Relaxed point defects in AsNa3Se3 (P213)

Each is one defect in a periodic cell, named by the atoms that it adds and removes. Nearby atoms may have rearranged, and its site needn't be the most stable one. Unless it was free, the lattice is the bulk crystal's, which may come from another functional.

Se in place of one Na atom (As8Na23Se25, charge -3), loosely relaxed in r2SCAN+rVV10:
56
Lattice="8.8138 8.8138 0 8.8138 0 -8.8138 0 8.8138 -8.8138" pbc="T T T"
Na 9.39 9.311 -16.979
As 15.066 15.696 -16.016
Se 14.279 13.457 -15.401
As 11.309 11.311 -15.21
Se 9.026 11.056 -14.48
Se 6.53 7.724 -13.782
Na 16.908 13.943 -13.789
Na 9.333 8.305 -13.568
Se 11.049 14.44 -12.936
Na 12.701 17.011 -12.636
Na 12.704 8.148 -12.52
Na 13.959 13.943 -12.491
Se 13.422 10.995 -11.947
Na 10.342 11.775 -11.746
As 15.664 10.475 -11.2
As 6.899 10.575 -11.163
Se 7.545 3.992 -11.054
Se 7.7 12.858 -11.038
Se 10.475 9.004 -10.918
Se 7.626 7.015 -10.751
As 9.902 6.665 -10.737
As 10.732 15.147 -10.667
Se 13.429 6.557 -10.173
Se 4.201 6.617 -10
Na 12.828 9.219 -9.351
Na 3.81 9.428 -9.414
Na 5.066 12.697 -9.415
Na 13.837 12.659 -9.368
Se 15.482 10.108 -8.8
Se 6.546 10.189 -8.812
Se 11.055 3.116 -8.711
Se 11.062 12.056 -8.592
Na 9.208 9.147 -8.365
Na 8.221 3.806 -8.227
Na 8.195 12.558 -8.169
Na 11.771 5.932 -7.948
Se 8.612 15.36 -7.732
Se 8.907 6.453 -7.256
Na 2.818 5.898 -7.225
As 6.552 6.848 -6.987
Se 5.578 4.652 -6.561
Se 11.901 8.984 -6.578
Se 3.152 8.993 -6.546
As 11.259 11.291 -6.343
Na 5.779 1.583 -5.898
Na 5.819 10.402 -5.827
Se 8.976 11.061 -5.615
Na 9.488 8.201 -4.966
Na 8.249 4.962 -4.881
Se 6.615 7.7 -4.733
Se 1.938 5.765 -4.148
Na 4.892 5.033 -3.721
Se 4.608 2.126 -3.158
Na 1.473 3.068 -2.97
Se 10.092 8.655 -2.142
Na 7.334 7.308 -1.547

Se in place of one Na atom (As8Na23Se25, charge +2, atomic moments summing to 0.7 μB), relaxed in r2SCAN+rVV10:
56
Lattice="8.8138 8.8138 0 8.8138 0 -8.8138 0 8.8138 -8.8138" pbc="T T T"
As 15.082 15.972 -15.68
Se 14.612 13.63 -15.575
As 11.315 11.277 -15.164
Se 9.042 10.982 -14.468
Na 9.53 8.219 -13.859
Na 17.033 13.802 -13.707
Se 6.666 7.691 -13.412
Se 10.925 14.644 -12.951
Na 12.707 17.084 -12.654
Na 12.694 8.24 -12.573
Na 13.842 13.898 -12.644
Se 13.397 11.067 -12.048
Na 10.244 11.679 -11.742
As 6.828 10.747 -11.256
As 15.673 10.797 -11.316
Se 7.619 4.228 -10.957
Se 10.021 8.654 -11.019
Se 7.595 13.025 -11.026
As 10.667 6.346 -10.828
As 10.804 14.995 -10.606
Na 7.392 7.336 -10.22
Se 4.232 6.631 -10.018
Se 12.933 6.566 -10.042
Na 12.454 9.449 -9.483
Na 4.971 12.639 -9.417
Na 13.791 12.664 -9.38
Na 3.85 9.412 -9.329
Se 15.269 9.979 -9.079
Se 6.625 10.043 -8.951
Se 11.037 2.961 -8.699
Se 11.013 12.043 -8.631
Se 0.679 9.074 -8.518
Na 8.213 3.612 -8.166
Na 9.391 9.358 -8.243
Na 8.201 12.502 -8.227
Se 8.617 15.691 -7.764
Se 8.7 6.518 -7.604
Na 11.681 5.852 -7.429
Na 3.048 5.893 -7.255
As 6.412 6.797 -6.881
Se 5.632 4.538 -6.591
Se 11.992 9.007 -6.62
Se 3.29 9.012 -6.47
As 11.318 11.314 -6.351
Na 5.979 10.256 -5.858
Na 5.855 1.594 -5.816
Se 9.05 11.025 -5.581
Na 9.416 8.177 -5.215
Na 8.236 4.935 -4.971
Se 6.652 7.588 -4.612
Se 2.173 5.677 -4.31
Na 4.991 5.006 -3.793
Se 4.518 2.185 -3.123
Na 1.504 3.056 -2.964
Se 9.84 8.511 -2.003
Na 7.03 7.221 -1.631

Se in place of one Na atom (As8Na23Se25, charge -2, atomic moments summing to 0.6 μB), loosely relaxed in r2SCAN+rVV10:
56
Lattice="8.8138 8.8138 0 8.8138 0 -8.8138 0 8.8138 -8.8138" pbc="T T T"
Na 9.392 9.324 -17.012
As 15.069 15.622 -16.059
Se 14.319 13.422 -15.377
As 11.309 11.297 -15.2
Se 9.021 11.073 -14.495
Na 16.949 13.898 -13.806
Se 6.557 7.737 -13.743
Na 9.413 8.313 -13.696
Se 11.037 14.451 -13.023
Na 12.7 17.023 -12.615
Na 12.718 8.139 -12.476
Na 13.925 13.874 -12.499
Se 13.404 10.958 -11.925
Na 10.312 11.785 -11.796
As 15.643 10.457 -11.158
As 6.907 10.614 -11.174
Se 7.548 3.932 -11.09
Se 7.517 7.064 -11.133
Se 7.692 12.904 -11.055
Se 10.445 8.987 -10.946
As 9.825 6.683 -10.819
As 10.713 15.136 -10.736
Se 4.181 6.585 -10.046
Se 13.481 6.587 -9.894
Na 3.842 9.404 -9.401
Na 5.047 12.642 -9.352
Na 12.769 9.304 -9.313
Na 13.844 12.648 -9.349
Se 15.466 10.106 -8.763
Se 6.6 10.162 -8.833
Se 11.059 3.119 -8.696
Se 11.075 12.016 -8.597
Na 9.337 9.316 -8.3
Na 8.224 3.802 -8.237
Na 8.213 12.553 -8.198
Na 11.708 5.899 -7.705
Se 8.618 15.35 -7.741
Se 8.742 6.548 -7.443
Na 2.85 5.892 -7.303
As 6.421 6.891 -6.921
Se 5.528 4.669 -6.511
Se 3.136 8.97 -6.539
Se 11.93 8.999 -6.536
As 11.271 11.304 -6.323
Na 5.799 1.632 -5.859
Na 5.82 10.359 -5.82
Se 8.988 11.064 -5.614
Na 8.24 4.994 -4.953
Na 9.485 8.198 -5
Se 6.635 7.673 -4.648
Se 1.998 5.763 -4.087
Na 4.99 5.043 -3.596
Se 4.61 2.14 -3.125
Na 1.503 3.01 -2.949
Se 10.097 8.652 -2.159
Na 7.39 7.294 -1.566

Na in place of one Se atom (As8Na25Se23, charge +1), relaxed in r2SCAN+rVV10:
56
Lattice="8.8138 8.8138 0 8.8138 0 -8.8138 0 8.8138 -8.8138" pbc="T T T"
Na 9.47 9.371 -17.106
As 15.255 15.833 -15.843
Se 14.431 13.626 -15.4
As 11.042 11.009 -14.928
Na 9.722 7.763 -14.054
Na 17.034 13.757 -13.899
Se 6.802 7.975 -13.621
Na 8.483 10.492 -13.466
Se 11.035 14.421 -13.069
Na 12.733 8.224 -12.653
Na 12.68 17.053 -12.703
Na 13.859 13.827 -12.586
Se 13.505 10.987 -11.983
Na 10.76 11.878 -11.509
Se 7.834 12.613 -11.359
Se 10.116 8.736 -11.2
As 6.648 10.51 -11.19
As 15.772 10.818 -11.223
Se 7.632 4.321 -11.083
As 10.742 6.387 -10.833
As 10.77 15.178 -10.792
Na 7.365 7.379 -10.402
Se 4.265 6.608 -10.116
Se 13.015 6.6 -10.062
Na 3.718 9.422 -9.391
Na 12.658 9.441 -9.431
Na 4.801 12.633 -9.273
Na 13.864 12.681 -9.346
Se 6.521 10.144 -8.852
Se 15.501 10.135 -8.901
Se 11.089 12.045 -8.592
Se 10.95 3.127 -8.377
Na 9.369 9.463 -8.365
Na 8.227 3.922 -8.321
Na 8.182 12.611 -8.327
Se 8.697 15.398 -7.762
Se 8.579 6.751 -7.673
Na 3.014 5.884 -7.372
Na 11.681 5.832 -7.294
As 6.328 6.866 -6.84
Se 11.838 8.932 -6.65
Se 5.844 4.491 -6.569
Se 3.197 8.816 -6.596
As 11.198 11.251 -6.32
Na 5.415 1.565 -6.034
Na 5.553 10.463 -5.947
Se 8.905 11.029 -5.713
Na 8.318 5.185 -5.05
Na 9.424 8.255 -5.081
Se 6.651 7.597 -4.569
Se 2.245 5.467 -4.219
Na 5.14 4.999 -3.763
Se 4.445 2.23 -3.103
Na 1.406 2.886 -2.909
Se 10.078 8.644 -2.246
Na 7.373 7.479 -1.534

Na in place of one Se atom (As8Na25Se23, charge +3), relaxed in r2SCAN+rVV10:
56
Lattice="8.8138 8.8138 0 8.8138 0 -8.8138 0 8.8138 -8.8138" pbc="T T T"
Na 9.366 9.341 -17.199
As 15.226 15.802 -15.846
Se 14.422 13.499 -15.451
As 11.842 11.767 -15.167
Se 11.481 9.423 -15.12
Na 9.564 7.557 -13.992
Na 17.03 13.641 -13.924
Se 6.735 7.913 -13.624
Na 8.678 10.234 -13.212
Se 11.021 14.349 -13.149
Na 12.655 17.07 -12.674
Na 12.697 8.283 -12.65
Na 13.901 13.881 -12.595
Se 13.487 11.02 -11.989
Na 10.767 11.904 -11.38
Se 7.839 12.459 -11.422
As 6.567 10.411 -11.154
As 15.759 10.802 -11.243
Se 7.679 4.277 -11.104
Se 10.089 8.676 -11.145
As 10.795 6.343 -10.876
As 10.759 15.082 -10.803
Na 7.363 7.333 -10.373
Se 4.219 6.58 -10.096
Se 13.071 6.635 -10.132
Na 12.63 9.44 -9.412
Na 13.805 12.648 -9.38
Na 4.899 12.7 -9.381
Na 3.692 9.35 -9.333
Se 15.472 10.126 -8.92
Se 6.445 10.108 -8.799
Se 11.048 12.01 -8.575
Se 10.912 3.504 -8.378
Na 8.172 12.539 -8.358
Na 8.035 3.947 -8.333
Na 9.341 9.42 -8.337
Se 8.561 6.69 -7.678
Se 8.655 15.344 -7.75
Na 11.755 6.191 -7.421
Na 3.066 5.739 -7.336
As 6.304 6.86 -6.886
Se 5.748 4.512 -6.601
Se 11.904 8.956 -6.611
As 11.227 11.247 -6.315
Na 5.454 1.625 -5.935
Na 6.04 10.328 -5.773
Se 8.946 10.96 -5.69
Na 8.252 5.164 -5.052
Na 9.435 8.181 -5.112
Se 6.599 7.607 -4.618
Se 2.293 5.467 -4.292
Na 5.126 4.995 -3.792
Se 4.381 2.233 -3.025
Na 1.412 2.859 -3.044
Se 10.057 8.54 -2.263
Na 7.315 7.44 -1.594

Na in place of one Se atom (As8Na25Se23, charge -1), relaxed in r2SCAN+rVV10:
56
Lattice="8.8138 8.8138 0 8.8138 0 -8.8138 0 8.8138 -8.8138" pbc="T T T"
Na 9.421 9.307 -17.104
As 15.218 15.798 -15.823
Se 14.384 13.574 -15.41
As 10.845 10.878 -14.802
Na 9.63 7.807 -14.052
Na 17.044 13.729 -13.904
Se 6.751 7.881 -13.558
Na 8.183 10.532 -13.127
Se 11.098 14.528 -13.142
Na 12.754 8.202 -12.683
Na 12.707 17.101 -12.663
Na 13.912 13.872 -12.55
Se 13.461 11.012 -11.977
Na 10.741 11.984 -11.631
Se 7.969 13.025 -11.44
As 15.773 10.748 -11.327
Se 10.109 8.728 -11.212
Se 7.666 4.246 -11.078
As 10.729 6.372 -10.873
As 10.798 15.167 -10.829
As 6.604 11.01 -10.747
Na 7.323 7.681 -10.475
Se 4.279 6.574 -10.091
Se 13.01 6.581 -10.102
Na 12.638 9.438 -9.471
Na 3.757 9.407 -9.359
Na 4.655 12.623 -9.256
Na 13.895 12.587 -9.297
Se 15.504 9.93 -9.072
Se 11.033 12.048 -8.657
Na 8.07 12.535 -8.363
Na 8.106 3.845 -8.28
Na 9.42 9.434 -8.322
Se 6.511 9.623 -8.308
Se 10.858 3.112 -8.201
Se 8.637 6.71 -7.795
Se 8.644 15.333 -7.719
Na 11.628 5.889 -7.307
Na 3.449 5.772 -7.228
As 6.429 7.387 -7.09
Se 11.896 8.969 -6.66
Se 5.86 4.195 -6.553
Se 3.078 8.754 -6.581
As 11.285 11.316 -6.369
Na 5.44 1.551 -5.936
Na 5.373 10.516 -5.888
Se 9.021 11.046 -5.683
Na 8.215 5.26 -5.251
Na 9.483 8.276 -5.083
Se 6.677 7.798 -4.712
Se 2.236 5.504 -4.271
Na 5.166 4.886 -3.884
Se 4.378 2.206 -3.011
Na 1.484 2.899 -2.954
Se 10.098 8.642 -2.225
Na 7.451 7.184 -1.687

Na in place of one Se atom (As8Na25Se23, charge +2, atomic moments summing to 0.5 μB), relaxed in r2SCAN+rVV10:
56
Lattice="8.8138 8.8138 0 8.8138 0 -8.8138 0 8.8138 -8.8138" pbc="T T T"
Na 9.422 9.326 -17.205
As 15.265 15.845 -15.863
Se 14.437 13.641 -15.396
As 11.096 11.041 -14.936
Na 9.687 7.675 -14.05
Na 17.032 13.73 -13.921
Se 6.819 8.009 -13.647
Na 8.569 10.379 -13.246
Se 11.023 14.424 -13.083
Na 12.691 17.064 -12.713
Na 12.736 8.224 -12.616
Na 13.859 13.847 -12.579
Se 13.473 11.004 -11.994
Na 10.759 11.953 -11.424
Se 7.819 12.606 -11.352
As 15.753 10.815 -11.26
Se 10.126 8.746 -11.214
As 6.599 10.517 -11.161
Se 7.652 4.3 -11.101
As 10.709 6.374 -10.867
As 10.769 15.181 -10.801
Na 7.359 7.394 -10.413
Se 4.257 6.602 -10.107
Se 12.966 6.583 -10.059
Na 3.721 9.399 -9.416
Na 12.654 9.433 -9.424
Na 13.849 12.669 -9.366
Na 4.822 12.651 -9.26
Se 15.49 10.126 -8.947
Se 6.488 10.142 -8.826
Se 11.086 12.03 -8.581
Na 9.363 9.461 -8.378
Se 10.91 3.17 -8.27
Na 8.148 3.965 -8.337
Na 8.184 12.604 -8.328
Se 8.709 15.389 -7.78
Se 8.585 6.749 -7.681
Na 3.053 5.799 -7.354
Na 11.705 5.963 -7.275
As 6.334 6.87 -6.871
Se 5.809 4.513 -6.578
Se 3.148 8.898 -6.559
Se 11.863 8.944 -6.644
As 11.203 11.244 -6.317
Na 5.436 1.598 -6.01
Na 5.85 10.366 -5.853
Se 8.904 11.01 -5.728
Na 9.433 8.246 -5.104
Na 8.29 5.205 -5.031
Se 6.635 7.626 -4.598
Se 2.26 5.464 -4.253
Na 5.124 5 -3.756
Se 4.406 2.248 -3.068
Na 1.392 2.866 -3.041
Se 10.086 8.649 -2.278
Na 7.362 7.433 -1.573

Na in place of one As atom (As7Na25Se24, charge -2), relaxed in r2SCAN+rVV10:
56
Lattice="8.8138 8.8138 0 8.8138 0 -8.8138 0 8.8138 -8.8138" pbc="T T T"
Na 9.54 9.536 -16.91
As 15.129 15.64 -15.652
Se 14.402 13.335 -15.428
Na 11.463 11.432 -14.994
Se 8.74 11.043 -14.388
Na 9.507 8.312 -13.887
Na 17.075 13.791 -13.756
Se 6.624 7.511 -13.367
Se 11.006 14.421 -13.131
Na 12.632 8.191 -12.695
Na 13.857 13.86 -12.583
Na 12.684 17.071 -12.649
Se 13.302 11.024 -12.048
Na 10.119 11.653 -11.834
As 15.624 10.801 -11.355
As 6.932 10.779 -11.34
Se 7.529 4.252 -11.009
Se 10.064 8.64 -10.995
Se 7.603 13.076 -10.964
As 10.777 15.099 -10.811
As 10.756 6.304 -10.682
Na 7.381 7.361 -10.275
Se 4.245 6.589 -10.131
Se 13.069 6.652 -10.061
Na 12.553 9.477 -9.494
Na 4.931 12.625 -9.436
Na 13.799 12.678 -9.353
Na 3.732 9.489 -9.308
Se 15.411 10.04 -9.086
Se 6.611 10.019 -9.023
Se 11.054 3.249 -8.895
Se 11.014 12.016 -8.637
Na 9.38 9.378 -8.246
Na 8.334 3.733 -8.141
Na 8.14 12.547 -8.148
Se 8.624 6.614 -7.612
Se 8.581 15.429 -7.606
Na 11.637 5.796 -7.526
Na 2.93 6.018 -7.325
As 6.299 6.939 -6.847
Se 5.515 4.685 -6.598
Se 3.273 8.709 -6.58
Se 12.007 9.016 -6.615
As 11.309 11.31 -6.35
Na 5.812 10.104 -5.982
Na 6.032 1.507 -5.864
Se 9.031 11.014 -5.605
Na 9.492 8.142 -5.072
Na 8.194 4.928 -5.006
Se 6.68 7.592 -4.543
Se 2.174 5.562 -4.137
Na 5.036 5.05 -3.757
Se 4.664 2.186 -3.276
Na 1.516 2.956 -2.788
Se 10.076 8.576 -2.184
Na 7.377 7.366 -1.472

Na in place of one As atom (As7Na25Se24, charge -1, atomic moments summing to 0.6 μB), relaxed in r2SCAN+rVV10:
56
Lattice="8.8138 8.8138 0 8.8138 0 -8.8138 0 8.8138 -8.8138" pbc="T T T"
Na 9.508 9.534 -16.959
As 15.136 15.637 -15.656
Se 14.41 13.329 -15.426
Na 11.615 11.654 -14.886
Se 8.871 10.986 -14.403
Na 9.48 8.24 -13.865
Na 17.071 13.771 -13.773
Se 6.614 7.522 -13.373
Se 11.013 14.43 -13.147
Na 12.626 8.225 -12.678
Na 12.66 17.062 -12.66
Na 13.861 13.866 -12.575
Se 13.295 11.038 -12.045
Na 10.14 11.664 -11.776
As 15.623 10.794 -11.351
As 6.89 10.756 -11.306
Se 7.553 4.235 -11.011
Se 10.049 8.632 -10.992
Se 7.598 13.051 -10.992
As 10.762 15.096 -10.817
As 10.752 6.315 -10.73
Na 7.35 7.356 -10.316
Se 4.22 6.583 -10.101
Se 13.057 6.651 -10.082
Na 12.542 9.464 -9.49
Na 3.728 9.479 -9.366
Na 4.926 12.637 -9.429
Na 13.786 12.656 -9.366
Se 15.397 10.029 -9.085
Se 6.595 10.018 -9.011
Se 11.047 3.258 -8.831
Se 11.017 12.003 -8.638
Na 9.371 9.378 -8.246
Na 8.171 12.566 -8.167
Na 8.285 3.708 -8.147
Se 8.559 6.601 -7.636
Se 8.593 15.431 -7.603
Na 11.679 5.871 -7.538
Na 2.917 6.004 -7.332
As 6.289 6.877 -6.83
Se 5.559 4.613 -6.584
Se 3.235 8.849 -6.588
Se 11.986 8.99 -6.624
As 11.307 11.289 -6.354
Na 5.891 10.161 -5.949
Na 6.047 1.444 -5.847
Se 9.027 11.006 -5.618
Na 9.486 8.158 -5.059
Na 8.226 4.912 -5.011
Se 6.656 7.586 -4.557
Se 2.18 5.594 -4.193
Na 5.031 5.045 -3.742
Se 4.627 2.176 -3.249
Na 1.522 2.969 -2.795
Se 10.068 8.574 -2.191
Na 7.382 7.35 -1.462

As in place of one Na atom (As9Na23Se24, charge +2), relaxed in r2SCAN+rVV10:
56
Lattice="8.8138 8.8138 0 8.8138 0 -8.8138 0 8.8138 -8.8138" pbc="T T T"
As 9.205 9.211 -17.207
As 15.06 15.86 -15.641
Se 14.503 13.538 -15.502
As 11.242 11.243 -15.179
Se 8.951 10.993 -14.488
Na 9.438 8.217 -13.813
Na 17.017 13.796 -13.718
Se 6.619 7.621 -13.37
Se 10.894 14.575 -12.899
Na 12.626 8.226 -12.656
Na 13.791 13.833 -12.598
Na 12.672 17.039 -12.629
Se 13.499 10.95 -11.868
Na 10.209 11.703 -11.732
As 15.829 10.794 -11.36
As 6.798 10.734 -11.231
Se 10.06 8.693 -10.995
Se 7.579 13.007 -11.006
Se 7.647 4.228 -10.949
As 10.688 6.374 -10.792
As 10.757 15.045 -10.564
Na 7.388 7.388 -10.23
Se 4.215 6.62 -10.007
Se 12.968 6.578 -10.039
Na 3.77 9.448 -9.413
Na 12.526 9.403 -9.415
Na 4.934 12.642 -9.387
Na 13.789 12.691 -9.374
Se 15.628 9.879 -9.025
Se 6.577 10.035 -8.932
Se 10.965 3.077 -8.659
Se 11.016 12.018 -8.617
Na 9.38 9.389 -8.215
Na 8.177 12.524 -8.196
Na 8.191 3.772 -8.123
Se 8.577 15.654 -7.704
Se 8.673 6.592 -7.573
Na 11.67 5.874 -7.398
Na 2.997 5.848 -7.259
As 6.373 6.824 -6.882
Se 5.621 4.544 -6.587
Se 3.048 8.933 -6.64
Se 11.988 9.01 -6.58
As 11.301 11.312 -6.328
Na 5.843 10.237 -5.911
Na 5.84 1.548 -5.775
Se 9.021 11.03 -5.583
Na 9.391 8.19 -5.082
Na 8.196 4.963 -4.953
Se 6.581 7.611 -4.608
Se 2.151 5.682 -4.273
Na 4.973 5.011 -3.779
Se 4.502 2.18 -3.127
Na 1.543 3.038 -2.957
Se 9.902 8.583 -1.923
Na 7.122 7.136 -1.657

As in place of one Na atom (As9Na23Se24, charge +1, atomic moments summing to 0.5 μB), loosely relaxed in r2SCAN+rVV10:
56
Lattice="8.8138 8.8138 0 8.8138 0 -8.8138 0 8.8138 -8.8138" pbc="T T T"
As 8.997 9.156 -17.122
As 15.088 15.78 -15.659
Se 14.474 13.461 -15.443
As 11.324 11.27 -15.166
Se 9.051 11.026 -14.41
Na 9.502 8.228 -13.818
Na 17.02 13.789 -13.71
Se 6.64 7.618 -13.4
Se 10.907 14.592 -12.943
Na 12.654 8.257 -12.611
Na 13.766 13.855 -12.594
Na 12.678 17.052 -12.628
As 15.645 10.997 -11.885
Se 13.269 11.03 -11.834
Na 10.258 11.746 -11.732
As 6.814 10.741 -11.254
Se 7.556 4.263 -10.984
Se 10.063 8.667 -10.966
Se 7.585 13.014 -10.99
As 10.723 6.363 -10.776
As 10.709 15.081 -10.608
Na 7.388 7.352 -10.275
Se 4.174 6.649 -10.031
Se 13.007 6.583 -10.035
Na 12.565 9.403 -9.383
Na 3.698 9.463 -9.366
Na 4.964 12.638 -9.383
Na 13.806 12.683 -9.399
Se 6.58 10.008 -8.97
Se 15.611 9.785 -8.714
Se 11.031 3.147 -8.641
Se 11.028 12.006 -8.612
Na 8.199 3.688 -8.16
Na 9.384 9.372 -8.204
Na 8.164 12.496 -8.177
Se 8.616 15.521 -7.667
Se 8.657 6.562 -7.598
Na 11.704 5.851 -7.396
Na 2.992 5.884 -7.279
As 6.367 6.817 -6.898
Se 5.612 4.543 -6.599
Se 11.973 8.96 -6.576
Se 3.207 8.982 -6.541
As 11.35 11.288 -6.334
Na 5.864 10.271 -5.931
Na 5.888 1.487 -5.838
Se 9.071 11.048 -5.574
Na 9.399 8.189 -5.07
Na 8.21 4.955 -4.96
Se 6.598 7.588 -4.619
Se 2.166 5.662 -4.251
Na 4.992 5.005 -3.779
Se 4.521 2.183 -3.148
Na 1.487 3.019 -2.868
Se 9.824 8.59 -1.941
Na 7.101 7.28 -1.657

Se in place of one As atom (As15Na48Se49, charge +1), relaxed in r2SCAN+rVV10:
112
Lattice="8.8138 -8.8138 -8.8138 8.8138 8.8138 -8.8138 8.8138 -8.8138 8.8138" pbc="T T T"
Na 17.077 -3.839 -13.778
Na 18.283 -0.707 -13.819
Se 15.442 -1.164 -13.407
Se 19.87 -3.145 -13.054
Na 13.886 -3.738 -12.556
Na 12.653 -0.552 -12.638
Se 13.397 2.225 -11.992
Na 19.121 -5.869 -11.75
Se 16.43 -4.573 -11.001
As 19.591 -2.451 -10.76
As 10.775 -2.481 -10.749
As 10.755 6.388 -10.733
Na 16.165 -1.462 -10.276
Se 13.053 -2.196 -10.015
Na 21.396 -8.167 -9.438
Na 13.847 -4.938 -9.354
Na 12.592 0.652 -9.443
Se 15.427 -7.568 -8.977
Se 15.441 1.235 -9.012
Se 24.242 -7.575 -8.948
Se 19.83 -5.624 -8.625
Se 11.015 3.167 -8.647
Se 10.996 -5.528 -8.529
Na 9.353 -8.269 -8.272
Na 18.197 -8.239 -8.245
Na 17.007 -5.035 -8.152
Na 9.379 0.575 -8.242
Na 8.183 3.771 -8.165
Se 8.646 -2.192 -7.569
Se 17.441 -2.198 -7.578
Se 8.679 6.62 -7.576
Na 11.8 -2.775 -7.286
Na 11.731 5.761 -7.348
As 15.145 -10.748 -6.851
As 24.012 -10.732 -6.871
As 15.16 -1.949 -6.849
Se 20.791 -8.646 -6.607
Se 12.093 -8.527 -6.623
Se 14.445 -4.242 -6.576
Se 12.017 0.206 -6.593
As 11.275 2.48 -6.352
As 20.104 -6.351 -6.348
Se 11.294 -6.33 -6.335
Na 23.389 -7.342 -5.887
Na 5.875 1.492 -5.867
Na 14.698 1.488 -5.862
Na 14.854 -7.287 -5.821
Se 17.833 -6.599 -5.6
Se 8.999 2.202 -5.626
Se 9.099 -6.63 -5.53
Na 17.073 -12.639 -4.975
Na 18.279 -9.447 -5.029
Na 17.074 -3.824 -4.958
Na 9.471 -0.621 -5.034
Na 8.261 -3.784 -4.935
Se 15.428 -10.018 -4.57
Se 6.621 -1.203 -4.572
Se 15.432 -1.218 -4.569
Se 19.856 -11.994 -4.225
Se 11.044 -3.183 -4.242
Se 19.849 -3.153 -4.197
Na 12.693 -9.352 -3.779
Na 3.847 -0.549 -3.84
Na 12.664 -0.543 -3.822
Na 13.891 -12.558 -3.739
Na 5.054 -3.744 -3.738
Na 13.882 -3.741 -3.738
Se 13.382 -6.58 -3.181
Se 13.429 2.227 -3.153
Se 4.573 2.237 -3.144
Na 19.109 -5.859 -2.915
Na 10.338 -5.825 -2.774
As 6.874 -6.848 -2.478
As 15.675 -6.847 -2.463
As 6.869 1.963 -2.449
Se 16.468 -13.409 -2.184
Se 10.058 -8.981 -2.195
Se 18.86 -9.014 -2.181
Se 7.611 -4.571 -2.197
Se 16.409 -4.57 -2.188
Se 10.048 -0.183 -2.201
As 10.775 -2.465 -1.951
Na 16.163 -10.278 -1.459
Na 7.348 -1.46 -1.462
Na 16.152 -1.472 -1.47
Se 13.053 -11 -1.199
Se 4.217 -2.186 -1.166
Se 13.051 -2.189 -1.216
Na 3.807 0.65 -0.703
Na 12.587 -8.157 -0.617
Na 4.986 -4.975 -0.55
Na 13.787 -13.783 -0.55
Na 13.8 -4.963 -0.541
Se 15.421 -7.578 -0.183
Se 11.029 -5.604 0.206
Na 9.382 -8.241 0.572
Na 16.912 -13.818 0.663
Na 8.18 -5.031 0.654
Se 8.613 -2.179 1.233
Na 11.756 -11.746 1.491
Na 11.76 -2.921 1.482
As 15.172 -10.756 1.961
Se 14.474 -13.052 2.242
Se 11.997 -8.625 2.208
Se 5.632 -4.225 2.227
Se 14.471 -4.197 2.23
As 11.272 -6.347 2.48
Se 8.978 -6.613 3.17
Na 9.456 -9.442 3.775
Na 10.286 -5.892 5.766
As 6.893 -6.869 6.388
Se 10.053 -8.947 6.619
